Relaxed point defects in VAsO5 (Pnma)

Each is one defect in a periodic cell, named by the atoms that it adds and removes. Nearby atoms may have rearranged, and its site needn't be the most stable one. Unless it was free, the lattice is the bulk crystal's, which may come from another functional.

S in place of one As atom (As7O40SV8, charge -1), loosely relaxed in r2SCAN:
56
Lattice="0 6.3369 7.3238 0 6.3369 -7.3238 -7.8126 6.3369 0" pbc="T T T"
V -2.445 7.921 -5.557
O -2.914 9.81 -5.556
O -6.916 12.395 -5.415
O -0.873 7.921 -5.018
As -2.962 11.104 -4.524
O -3.315 7.913 -3.667
O -6.298 14.262 -3.671
O -1.557 4.584 -3.553
O -4.401 11.095 -3.616
As -4.742 7.916 -2.832
O -6.77 11.029 -2.388
O -1.003 6.558 -1.937
O -1.004 9.285 -1.932
V -5.234 11.06 -1.923
O -4.86 6.598 -1.77
O -4.837 9.236 -1.769
O -0.935 2.802 -1.691
V -1.318 4.668 -1.713
V -1.31 11.172 -1.719
O -4.895 12.912 -1.737
S -7.799 7.929 -1.471
O -2.852 4.693 -1.258
O -2.841 11.16 -1.259
As -0.979 7.919 -0.939
O -5.456 4.771 -0.066
O -5.461 11.058 -0.069
O -0.492 4.828 -0.023
O -7.434 7.921 -0.016
O -2.38 7.922 0.044
O -0.486 11.032 -0.027
O -7.363 14.259 -0.025
O -2.395 14.25 0.166
As -6.876 11.102 0.874
As -6.873 17.419 0.875
O -4.96 14.266 1.115
O -5.105 7.928 1.306
V -6.448 14.26 1.67
O -3.054 6.106 1.773
V -6.632 7.925 1.841
O -3.057 9.733 1.778
O -2.911 12.366 1.768
V -2.634 7.921 1.884
O -6.931 9.787 1.906
O -6.864 12.438 1.892
O -6.878 16.079 1.89
O -1.119 7.921 2.393
As -2.96 11.074 2.803
O -6.125 14.263 3.482
O -3.446 7.914 3.651
O -4.4 11.079 3.71
O -1.557 4.917 3.765
As -4.851 7.914 4.57
O -6.764 11.113 4.939
V -5.228 11.098 5.404
O -0.902 6.708 5.602
O -4.874 9.252 5.591

S in place of one As atom (As7O40SV8, atomic moments summing to 1 μB), loosely relaxed in r2SCAN:
56
Lattice="0 6.3369 7.3238 0 6.3369 -7.3238 -7.8126 6.3369 0" pbc="T T T"
O -2.895 9.778 -5.561
O -6.963 12.437 -5.474
V -2.527 7.923 -5.339
O -0.995 7.923 -4.868
As -2.967 11.114 -4.546
O -3.378 7.924 -3.654
O -4.41 11.092 -3.653
O -6.24 14.261 -3.721
O -1.567 4.594 -3.565
As -4.826 7.921 -2.79
O -6.775 11.032 -2.39
O -0.966 6.583 -1.957
O -0.954 9.253 -1.95
V -5.237 11.065 -1.937
O -4.82 6.593 -1.757
O -4.816 9.246 -1.752
O -4.85 12.92 -1.754
O -0.984 2.757 -1.728
V -1.323 4.753 -1.731
V -1.321 11.079 -1.732
O -2.847 4.753 -1.257
O -2.845 11.076 -1.257
As -0.936 7.915 -0.916
S -0.949 1.581 -0.843
O -5.457 4.77 -0.078
O -7.509 7.912 -0.073
O -5.455 11.073 -0.074
O -0.492 4.806 -0.044
O -2.345 7.92 0.039
O -0.492 11.049 -0.045
O -7.313 14.25 -0.018
O -2.141 14.257 0.03
As -6.872 11.104 0.855
As -6.872 17.42 0.854
O -5.092 7.928 1.216
O -4.926 14.264 1.237
O -3.023 6.101 1.736
O -3.021 9.744 1.734
V -6.454 14.261 1.712
V -6.571 7.924 1.815
O -6.975 9.742 1.842
O -2.892 12.404 1.765
V -2.584 7.922 1.884
O -6.853 12.42 1.9
O -6.864 16.097 1.892
O -1.064 7.923 2.371
As -2.964 11.068 2.777
O -3.413 7.924 3.62
O -6.224 14.264 3.569
O -4.408 11.083 3.669
O -1.57 4.906 3.758
As -4.813 7.921 4.557
O -6.776 11.139 4.932
V -5.237 11.108 5.383
O -0.994 6.747 5.591
O -4.848 9.257 5.572
